Relaxed point defects in BaZn2P2 (Pnma)

Each is one defect in a periodic cell, named by the atoms that it adds and removes. Nearby atoms may have rearranged, and its site needn't be the most stable one. Unless it was free, the lattice is the bulk crystal's, which may come from another functional.

Ba in place of one P atom (Ba13P23Zn24, charge +5), loosely relaxed in r2SCAN:
60
Lattice="-9.7523 0 0 0 0 -10.5514 0 -12.3498 0" pbc="T T T"
P -6.363 -7.114 -10.181
P -6.363 -3.169 -10.182
Zn -9.187 -11.322 -9.984
Zn -8.775 -7.162 -10.039
Zn -8.771 -3.133 -10.035
Ba -5.91 -11.319 -9.518
Zn -5.264 -5.143 -9.307
Zn -4.983 -8.514 -9.105
Zn -4.981 -1.777 -9.105
P -9.427 -9.278 -8.883
P -9.492 -5.15 -8.881
P -9.422 -1.022 -8.881
Ba -2.235 -7.103 -8.754
Ba -2.239 -3.209 -8.757
Ba -2.371 -11.339 -8.645
Ba -7.389 -7.179 -7.076
Ba -7.394 -3.116 -7.073
P -4.763 -9.32 -6.961
P -4.688 -5.135 -6.975
P -4.766 -0.954 -6.969
Ba -7.65 -11.329 -6.714
Zn -0.466 -9.223 -6.476
Zn -0.421 -5.147 -6.499
Zn -0.464 -1.066 -6.478
Zn -3.909 -7.153 -5.874
Zn -3.908 -3.118 -5.873
Zn -3.871 -11.315 -5.83
P -1.458 -7.189 -5.754
P -1.456 -3.097 -5.752
P -1.424 -11.318 -5.689
P -8.341 -5.149 -4.825
Zn -5.859 -5.147 -4.765
P -8.362 -9.222 -4.742
Zn -5.868 -9.197 -4.699
P -8.362 -1.074 -4.744
Zn -5.867 -1.099 -4.706
Zn -9.358 -11.322 -3.961
Zn -9.346 -7.15 -4.015
Zn -9.347 -3.143 -4.016
P -5.09 -11.325 -3.64
P -5.076 -7.192 -3.648
P -5.079 -3.103 -3.649
Ba -2.387 -9.162 -3.508
Ba -2.438 -5.141 -3.476
Ba -2.381 -1.124 -3.51
Ba -7.335 -9.15 -1.878
Ba -7.296 -5.141 -1.891
Ba -7.339 -1.126 -1.883
Zn -4.014 -11.326 -1.558
P -0.229 -11.322 -1.634
P -0.245 -7.212 -1.639
P -0.243 -3.081 -1.637
Zn -4.437 -7.153 -1.301
Zn -4.436 -3.144 -1.302
Zn -1.016 -9.249 -0.559
Zn -0.972 -5.147 -0.595
Zn -1.014 -1.051 -0.557
P -3.427 -5.153 -0.45
P -3.55 -9.299 -0.395
P -3.544 -1.012 -0.396

Ba in place of one P atom (Ba13P23Zn24, charge -1), loosely relaxed in r2SCAN:
60
Lattice="-9.7523 0 0 0 0 -10.5514 0 -12.3498 0" pbc="T T T"
P -6.438 -7.089 -10.211
P -6.42 -3.219 -10.193
Zn -8.649 -11.331 -10.097
Zn -8.838 -7.199 -10.034
Zn -8.833 -3.095 -10.032
Ba -5.582 -11.282 -9.327
Zn -5.334 -5.16 -9.328
Zn -4.994 -8.487 -9.224
Zn -5.043 -1.74 -9.244
P -9.514 -9.239 -8.862
P -9.517 -5.145 -8.864
P -9.525 -1.068 -8.855
Ba -2.154 -11.333 -8.806
Ba -2.252 -7.136 -8.729
Ba -2.296 -3.158 -8.718
Ba -7.394 -7.2 -7.146
Ba -7.394 -3.078 -7.14
P -4.7 -9.201 -6.988
P -4.69 -5.151 -6.973
P -4.687 -1.089 -6.997
Ba -7.736 -11.327 -6.941
Zn -0.505 -9.199 -6.497
Zn -0.449 -5.146 -6.47
Zn -0.51 -1.096 -6.494
Zn -3.889 -11.319 -6
Zn -3.921 -7.183 -5.85
P -1.43 -11.323 -5.763
Zn -3.921 -3.109 -5.837
P -1.487 -7.177 -5.688
P -1.478 -3.121 -5.682
P -8.354 -9.235 -4.782
P -8.32 -5.151 -4.843
Zn -5.85 -5.149 -4.772
P -8.349 -1.057 -4.774
Zn -5.886 -1.055 -4.755
Zn -5.894 -9.224 -4.746
Zn -9.355 -11.324 -3.963
Zn -9.323 -7.19 -4.012
Zn -9.326 -3.109 -4.008
P -5.037 -11.311 -3.873
P -5.096 -7.195 -3.618
P -5.092 -3.095 -3.625
Ba -2.435 -9.271 -3.469
Ba -2.442 -1.017 -3.471
Ba -2.46 -5.154 -3.434
Ba -7.308 -5.143 -1.895
Ba -7.296 -9.304 -1.79
Ba -7.27 -1.001 -1.782
P -0.378 -11.326 -1.668
P -0.275 -7.19 -1.657
P -0.274 -3.099 -1.658
Zn -4.632 -11.312 -1.525
Zn -4.413 -7.195 -1.254
Zn -4.411 -3.108 -1.243
Zn -0.982 -5.144 -0.565
Zn -1.018 -9.25 -0.544
Zn -1.015 -1.055 -0.542
P -3.54 -9.304 -0.436
P -3.459 -5.154 -0.424
P -3.563 -0.991 -0.439

Ba in place of one P atom (Ba13P23Zn24, charge +2, atomic moments summing to 0.4 μB), relaxed in r2SCAN:
60
Lattice="-9.7523 0 0 0 0 -10.5514 0 -12.3498 0" pbc="T T T"
Zn -8.793 -11.324 -10.219
P -6.399 -7.099 -10.178
P -6.392 -3.207 -10.177
Zn -8.8 -7.182 -10.003
Zn -8.802 -3.115 -10.004
Ba -5.658 -11.286 -9.634
Zn -5.31 -5.153 -9.313
Zn -5.065 -1.723 -9.151
Zn -5.022 -8.52 -9.128
P -9.498 -9.255 -8.878
P -9.509 -5.148 -8.87
P -9.498 -1.054 -8.88
Ba -2.241 -11.335 -8.693
Ba -2.257 -7.107 -8.717
Ba -2.294 -3.191 -8.714
Ba -7.397 -7.205 -7.081
Ba -7.396 -3.091 -7.083
P -4.701 -5.146 -6.968
P -4.74 -1.007 -6.952
Ba -7.669 -11.331 -6.909
P -4.748 -9.285 -6.945
Zn -0.497 -9.216 -6.496
Zn -0.427 -5.142 -6.492
Zn -0.499 -1.077 -6.496
Zn -3.909 -11.32 -5.85
Zn -3.926 -7.171 -5.86
Zn -3.928 -3.115 -5.851
P -1.457 -11.321 -5.718
P -1.466 -7.168 -5.725
P -1.463 -3.12 -5.722
P -8.356 -9.271 -4.76
P -8.329 -5.152 -4.834
Zn -5.86 -5.149 -4.759
P -8.353 -1.03 -4.757
Zn -5.873 -9.254 -4.68
Zn -5.866 -1.044 -4.684
Zn -9.432 -11.323 -3.957
Zn -9.319 -7.187 -4.03
Zn -9.321 -3.114 -4.029
P -5.027 -11.321 -3.579
P -5.093 -7.197 -3.629
P -5.096 -3.1 -3.627
Ba -2.399 -9.15 -3.522
Ba -2.399 -1.142 -3.52
Ba -2.44 -5.146 -3.449
Ba -7.314 -5.147 -1.883
Ba -7.381 -9.213 -1.813
Ba -7.368 -1.073 -1.804
P -0.67 -11.318 -1.707
P -0.236 -7.194 -1.657
P -0.243 -3.092 -1.657
Zn -3.612 -11.32 -1.521
Zn -4.441 -7.147 -1.277
Zn -4.443 -3.15 -1.266
Zn -0.965 -5.144 -0.573
Zn -1.014 -9.204 -0.503
Zn -1.014 -1.088 -0.503
P -3.498 -9.207 -0.356
P -3.43 -5.154 -0.426
P -3.513 -1.083 -0.36

Ba in place of one P atom (Ba13P23Zn24, charge +4, atomic moments summing to 0.4 μB), relaxed in r2SCAN:
60
Lattice="-9.7523 0 0 0 0 -10.5514 0 -12.3498 0" pbc="T T T"
P -6.382 -7.099 -10.181
P -6.384 -3.177 -10.184
Zn -8.94 -11.321 -10.112
Zn -8.79 -7.176 -10.019
Zn -8.789 -3.116 -10.017
Ba -5.74 -11.317 -9.472
Zn -5.279 -5.141 -9.305
Zn -4.998 -8.484 -9.1
Zn -4.998 -1.802 -9.098
P -9.465 -9.273 -8.898
P -9.5 -5.149 -8.874
P -9.462 -1.028 -8.896
Ba -2.264 -11.335 -8.683
Ba -2.236 -7.109 -8.746
Ba -2.241 -3.199 -8.749
Ba -7.402 -7.189 -7.072
Ba -7.407 -3.11 -7.072
P -4.758 -9.299 -6.953
P -4.695 -5.139 -6.972
P -4.755 -0.981 -6.954
Ba -7.679 -11.325 -6.779
Zn -0.479 -9.217 -6.492
Zn -0.429 -5.146 -6.493
Zn -0.478 -1.074 -6.491
Zn -3.865 -11.317 -5.856
Zn -3.914 -7.159 -5.867
Zn -3.913 -3.119 -5.868
P -1.428 -11.319 -5.711
P -1.462 -7.185 -5.742
P -1.46 -3.103 -5.74
P -8.342 -5.152 -4.825
Zn -5.861 -5.149 -4.761
P -8.361 -9.235 -4.747
Zn -5.88 -9.21 -4.684
P -8.363 -1.062 -4.748
Zn -5.882 -1.094 -4.692
Zn -9.374 -11.322 -3.959
Zn -9.337 -7.167 -4.01
Zn -9.338 -3.134 -4.01
P -5.069 -11.327 -3.647
P -5.082 -7.195 -3.642
P -5.085 -3.103 -3.642
Ba -2.382 -9.168 -3.511
Ba -2.44 -5.143 -3.466
Ba -2.38 -1.118 -3.514
Ba -7.307 -5.14 -1.89
Ba -7.363 -9.208 -1.832
Ba -7.365 -1.068 -1.833
P -0.389 -11.318 -1.677
Zn -3.96 -11.325 -1.567
P -0.244 -7.21 -1.639
P -0.243 -3.079 -1.638
Zn -4.445 -7.156 -1.299
Zn -4.446 -3.137 -1.299
Zn -0.97 -5.145 -0.588
Zn -1.02 -9.248 -0.544
Zn -1.018 -1.046 -0.545
P -3.551 -9.281 -0.387
P -3.43 -5.15 -0.443
P -3.546 -1.025 -0.388

Zn in place of one P atom (Ba12P23Zn25, charge +1), relaxed in r2SCAN:
60
Lattice="-9.7523 0 0 0 0 -10.5514 0 -12.3498 0" pbc="T T T"
P -6.361 -11.314 -10.052
P -6.334 -7.196 -10.093
P -6.342 -3.112 -10.136
Zn -8.802 -11.33 -9.995
Zn -8.805 -7.204 -10.024
Zn -8.796 -3.1 -10.022
Zn -5.35 -1.052 -9.374
Zn -5.351 -9.257 -9.288
Zn -5.332 -5.143 -9.308
P -9.564 -9.281 -8.866
P -9.564 -5.157 -8.89
P -9.567 -1.042 -8.879
Ba -2.473 -3.08 -8.759
Ba -2.515 -11.344 -8.739
Ba -2.468 -7.189 -8.726
Ba -7.347 -11.321 -7.086
Ba -7.425 -7.185 -7.14
Ba -7.38 -3.088 -7.136
P -4.663 -1.107 -7.078
P -4.674 -9.272 -6.916
P -4.655 -5.165 -6.937
Zn -0.504 -9.301 -6.518
Zn -0.452 -5.146 -6.515
Zn -0.476 -1.01 -6.517
Zn -4.037 -11.448 -5.812
Zn -3.877 -7.203 -5.82
Zn -3.874 -3.096 -5.848
P -1.52 -11.335 -5.686
P -1.405 -7.223 -5.706
P -1.404 -3.087 -5.72
Zn -5.896 -9.053 -4.853
Zn -5.774 -1.097 -4.897
P -8.272 -9.283 -4.802
P -8.283 -5.146 -4.836
Zn -5.848 -5.141 -4.768
P -8.242 -1.001 -4.82
Zn -9.303 -11.328 -4.022
Zn -9.278 -7.202 -4.021
Zn -9.259 -3.087 -4.033
Zn -5.185 -11.332 -3.57
P -5.042 -7.203 -3.592
P -5.049 -3.063 -3.639
Ba -2.382 -5.14 -3.464
Ba -2.397 -9.253 -3.417
Ba -2.364 -1.074 -3.443
Ba -7.278 -5.154 -1.828
Ba -7.3 -1.052 -1.781
P -0.221 -11.304 -1.666
Ba -7.32 -9.24 -1.745
P -0.231 -7.189 -1.67
P -0.215 -3.061 -1.675
Zn -4.416 -3.089 -1.257
Zn -4.561 -11.254 -1.196
Zn -4.424 -7.21 -1.211
Zn -0.993 -9.269 -0.514
P -3.442 -5.145 -0.451
Zn -0.986 -5.136 -0.544
P -3.461 -1.014 -0.488
Zn -1 -1.004 -0.533
P -3.438 -9.247 -0.404

Zn in place of one P atom (Ba12P23Zn25, charge +3), loosely relaxed in r2SCAN:
60
Lattice="-9.7523 0 0 0 0 -10.5514 0 -12.3498 0" pbc="T T T"
P -6.343 -11.317 -10.1
P -6.317 -7.189 -10.087
P -6.314 -3.091 -10.087
Zn -8.786 -11.324 -10.008
Zn -8.793 -7.193 -10.021
Zn -8.792 -3.119 -10.019
Zn -5.356 -9.258 -9.317
Zn -5.317 -5.143 -9.291
Zn -5.356 -1.024 -9.322
P -9.557 -9.274 -8.889
P -9.563 -5.156 -8.893
P -9.551 -1.041 -8.887
Ba -2.391 -11.331 -8.789
Ba -2.464 -7.195 -8.741
Ba -2.463 -3.111 -8.736
Ba -7.351 -11.319 -7.091
Ba -7.421 -7.169 -7.138
Ba -7.416 -3.119 -7.133
P -4.676 -9.257 -6.913
P -4.651 -5.148 -6.922
P -4.682 -1.027 -6.916
Zn -0.49 -9.264 -6.54
Zn -0.44 -5.145 -6.518
Zn -0.482 -1.022 -6.54
Zn -3.856 -11.316 -5.987
Zn -3.858 -7.181 -5.823
Zn -3.861 -3.107 -5.82
P -1.474 -11.32 -5.695
P -1.391 -7.207 -5.723
P -1.388 -3.086 -5.726
P -8.275 -9.288 -4.811
Zn -5.906 -9.036 -4.84
P -8.282 -5.148 -4.819
Zn -5.857 -5.148 -4.771
Zn -5.913 -1.247 -4.829
P -8.281 -1.005 -4.808
Zn -9.291 -11.32 -4.005
Zn -9.276 -7.194 -4.024
Zn -9.269 -3.106 -4.022
Zn -5.203 -11.332 -3.668
P -5.038 -7.215 -3.603
P -5.033 -3.082 -3.611
Ba -2.329 -9.211 -3.451
Ba -2.374 -5.154 -3.462
Ba -2.314 -1.089 -3.458
Ba -7.345 -9.19 -1.765
Ba -7.266 -5.153 -1.813
Ba -7.336 -1.095 -1.766
P -0.209 -11.312 -1.664
P -0.216 -7.194 -1.666
P -0.208 -3.084 -1.666
Zn -4.435 -7.199 -1.232
Zn -4.435 -3.1 -1.232
Zn -4.44 -11.323 -1.07
P -3.449 -9.265 -0.47
Zn -0.979 -9.263 -0.541
P -3.443 -5.152 -0.455
Zn -0.985 -5.144 -0.537
P -3.443 -1.037 -0.478
Zn -0.973 -1.032 -0.545

Zn in place of one P atom (Ba12P23Zn25, charge -1), loosely relaxed in r2SCAN:
60
Lattice="-9.7523 0 0 0 0 -10.5514 0 -12.3498 0" pbc="T T T"
P -6.347 -11.313 -10.055
P -6.341 -7.179 -10.141
P -6.338 -3.106 -10.138
Zn -8.784 -11.324 -9.984
Zn -8.788 -7.207 -10.025
Zn -8.782 -3.093 -10.019
Zn -5.33 -9.226 -9.339
Zn -5.333 -5.144 -9.316
Zn -5.338 -1.055 -9.346
P -9.556 -9.27 -8.865
P -9.539 -5.154 -8.883
P -9.55 -1.043 -8.86
Ba -2.516 -11.34 -8.73
Ba -2.468 -7.218 -8.73
Ba -2.465 -3.102 -8.725
Ba -7.288 -11.323 -7.056
Ba -7.343 -7.21 -7.105
Ba -7.341 -3.065 -7.099
P -4.655 -1.082 -7.054
P -4.665 -9.228 -7.033
P -4.679 -5.142 -6.959
Zn -0.48 -9.279 -6.491
Zn -0.45 -5.145 -6.509
Zn -0.477 -1 -6.492
Zn -4.063 -11.351 -5.831
Zn -3.927 -7.203 -5.843
Zn -3.912 -3.083 -5.836
P -1.535 -11.324 -5.687
P -1.461 -7.206 -5.718
P -1.435 -3.08 -5.713
P -8.299 -5.143 -4.851
P -8.283 -9.267 -4.838
P -8.228 -0.999 -4.828
Zn -5.744 -9.239 -4.724
Zn -5.833 -5.148 -4.734
Zn -5.684 -1.062 -4.743
Zn -9.294 -11.319 -4.034
Zn -9.288 -7.215 -4.048
Zn -9.269 -3.063 -4.05
Zn -5.146 -11.312 -3.579
P -5.081 -7.146 -3.619
P -5.061 -3.143 -3.616
Ba -2.472 -9.268 -3.454
Ba -2.406 -5.143 -3.466
Ba -2.438 -1.042 -3.429
Ba -7.274 -5.129 -1.861
Ba -7.248 -9.254 -1.824
Ba -7.245 -1.035 -1.81
P -0.203 -11.315 -1.665
P -0.216 -7.195 -1.685
P -0.206 -3.076 -1.681
Zn -4.406 -7.211 -1.252
Zn -4.53 -11.337 -1.23
Zn -4.395 -3.096 -1.246
Zn -0.97 -9.268 -0.546
Zn -0.967 -5.145 -0.542
Zn -0.969 -1.027 -0.527
P -3.419 -9.265 -0.437
P -3.424 -5.159 -0.438
P -3.415 -1.056 -0.417

Zn in place of one P atom (Ba12P23Zn25, charge -3), relaxed in r2SCAN:
60
Lattice="-9.7523 0 0 0 0 -10.5514 0 -12.3498 0" pbc="T T T"
P -6.331 -7.185 -10.15
P -6.334 -3.088 -10.145
Zn -8.762 -11.321 -9.974
P -6.334 -11.31 -10.039
Zn -8.779 -7.207 -10.038
Zn -8.778 -3.088 -10.044
Zn -5.319 -9.238 -9.321
Zn -5.353 -5.139 -9.331
Zn -5.317 -1.034 -9.319
P -9.535 -9.247 -8.884
P -9.539 -5.154 -8.888
P -9.538 -1.058 -8.884
Ba -2.507 -11.327 -8.703
Ba -2.473 -7.208 -8.725
Ba -2.476 -3.107 -8.725
Ba -7.334 -7.223 -7.112
Ba -7.338 -3.076 -7.117
Ba -7.3 -11.319 -6.995
P -4.668 -9.228 -7.005
P -4.703 -5.134 -6.976
P -4.657 -1.045 -7.004
Zn -0.448 -9.254 -6.508
Zn -0.478 -5.152 -6.511
Zn -0.444 -1.036 -6.506
P -1.392 -11.323 -5.768
Zn -3.956 -7.204 -5.834
Zn -3.952 -3.079 -5.833
Zn -3.966 -11.327 -5.69
P -1.501 -7.203 -5.725
P -1.488 -3.098 -5.728
P -8.312 -9.217 -4.853
P -8.31 -5.146 -4.863
P -8.31 -1.07 -4.851
Zn -5.794 -9.325 -4.689
Zn -5.831 -5.165 -4.727
Zn -5.771 -1.012 -4.685
Zn -9.299 -11.321 -4.084
Zn -9.318 -7.206 -4.062
Zn -9.313 -3.086 -4.057
P -5.1 -7.176 -3.614
P -5.095 -3.158 -3.611
Zn -5.109 -11.332 -3.547
Ba -2.498 -9.272 -3.462
Ba -2.429 -5.139 -3.458
Ba -2.491 -1.023 -3.452
Ba -7.272 -5.128 -1.862
Ba -7.234 -9.272 -1.836
Ba -7.234 -0.986 -1.832
P -0.191 -11.319 -1.674
P -0.207 -7.195 -1.693
P -0.202 -3.099 -1.691
Zn -4.405 -11.322 -1.278
Zn -4.396 -7.207 -1.251
Zn -4.397 -3.091 -1.25
Zn -0.958 -9.262 -0.558
Zn -0.962 -5.149 -0.558
Zn -0.962 -1.031 -0.552
P -3.39 -9.232 -0.396
P -3.415 -5.15 -0.431
P -3.395 -1.069 -0.398

Zn in place of one P atom (Ba12P23Zn25, charge +2, atomic moments summing to 0.5 μB), relaxed in r2SCAN:
60
Lattice="-9.7523 0 0 0 0 -10.5514 0 -12.3498 0" pbc="T T T"
P -6.362 -11.316 -10.072
P -6.333 -7.194 -10.093
P -6.335 -3.098 -10.107
Zn -8.805 -11.328 -9.994
Zn -8.807 -7.198 -10.026
Zn -8.801 -3.108 -10.017
Zn -5.359 -9.257 -9.305
Zn -5.33 -5.143 -9.304
Zn -5.358 -1.034 -9.343
P -9.567 -9.276 -8.878
P -9.569 -5.157 -8.891
P -9.565 -1.041 -8.878
Ba -2.463 -11.337 -8.746
Ba -2.464 -7.203 -8.736
Ba -2.466 -3.091 -8.747
Ba -7.356 -11.321 -7.086
Ba -7.433 -7.179 -7.137
Ba -7.412 -3.098 -7.129
P -4.68 -1.062 -6.994
P -4.677 -9.258 -6.93
P -4.657 -5.149 -6.933
Zn -0.502 -9.279 -6.529
Zn -0.45 -5.148 -6.516
Zn -0.488 -1.013 -6.528
Zn -3.96 -11.364 -5.878
Zn -3.87 -7.188 -5.83
Zn -3.868 -3.099 -5.83
P -1.501 -11.324 -5.692
P -1.402 -7.214 -5.712
P -1.395 -3.086 -5.722
Zn -5.897 -9.048 -4.859
Zn -5.851 -1.181 -4.866
P -8.272 -9.288 -4.809
P -8.285 -5.145 -4.828
Zn -5.857 -5.143 -4.773
P -8.262 -1.002 -4.815
Zn -9.302 -11.323 -4.014
Zn -9.275 -7.199 -4.025
Zn -9.265 -3.094 -4.026
Zn -5.188 -11.331 -3.609
P -5.041 -7.211 -3.605
P -5.043 -3.069 -3.621
Ba -2.375 -5.142 -3.467
Ba -2.335 -1.086 -3.454
Ba -2.357 -9.228 -3.444
Ba -7.341 -9.216 -1.755
Ba -7.284 -5.145 -1.82
Ba -7.332 -1.077 -1.771
P -0.221 -11.309 -1.663
P -0.231 -7.194 -1.671
P -0.217 -3.073 -1.669
Zn -4.435 -7.213 -1.227
Zn -4.43 -3.092 -1.24
Zn -4.518 -11.311 -1.139
Zn -0.995 -9.271 -0.526
P -3.449 -5.152 -0.457
Zn -0.991 -5.141 -0.541
P -3.452 -1.025 -0.478
Zn -0.986 -1.019 -0.533
P -3.454 -9.272 -0.442

Zn in place of one P atom (Ba12P23Zn25, charge -2, atomic moments summing to 0.4 μB), relaxed in r2SCAN:
60
Lattice="-9.7523 0 0 0 0 -10.5514 0 -12.3498 0" pbc="T T T"
P -6.338 -7.184 -10.148
P -6.336 -3.095 -10.142
Zn -8.771 -11.322 -9.978
P -6.34 -11.312 -10.047
Zn -8.782 -7.209 -10.033
Zn -8.78 -3.088 -10.031
Zn -5.327 -9.233 -9.332
Zn -5.347 -5.143 -9.324
Zn -5.326 -1.043 -9.332
P -9.545 -9.262 -8.874
P -9.54 -5.154 -8.887
P -9.542 -1.049 -8.872
Ba -2.51 -11.336 -8.722
Ba -2.464 -7.222 -8.731
Ba -2.471 -3.105 -8.73
Ba -7.341 -7.221 -7.113
Ba -7.337 -3.072 -7.11
Ba -7.291 -11.324 -7.025
P -4.665 -9.225 -7.025
P -4.696 -5.141 -6.966
P -4.656 -1.06 -7.028
Zn -0.459 -9.267 -6.497
Zn -0.464 -5.147 -6.514
Zn -0.459 -1.026 -6.497
Zn -4.016 -11.324 -5.767
Zn -3.937 -7.204 -5.84
Zn -3.932 -3.078 -5.832
P -1.47 -11.323 -5.73
P -1.48 -7.201 -5.722
P -1.472 -3.092 -5.72
P -8.307 -5.148 -4.856
P -8.3 -9.249 -4.843
P -8.289 -1.042 -4.843
Zn -5.758 -9.277 -4.713
Zn -5.834 -5.156 -4.728
Zn -5.74 -1.026 -4.714
Zn -9.306 -11.322 -4.054
Zn -9.308 -7.214 -4.052
Zn -9.303 -3.079 -4.052
Zn -5.118 -11.323 -3.556
P -5.087 -7.159 -3.614
P -5.082 -3.145 -3.615
Ba -2.479 -9.268 -3.453
Ba -2.42 -5.145 -3.461
Ba -2.465 -1.021 -3.441
Ba -7.274 -5.128 -1.858
Ba -7.233 -9.268 -1.832
Ba -7.234 -1.008 -1.829
P -0.195 -11.317 -1.666
P -0.206 -7.195 -1.685
P -0.207 -3.086 -1.684
Zn -4.453 -11.327 -1.251
Zn -4.4 -7.207 -1.25
Zn -4.398 -3.095 -1.25
Zn -0.963 -9.264 -0.55
Zn -0.964 -5.147 -0.553
Zn -0.966 -1.03 -0.536
P -3.401 -9.243 -0.413
P -3.419 -5.155 -0.432
P -3.402 -1.066 -0.407
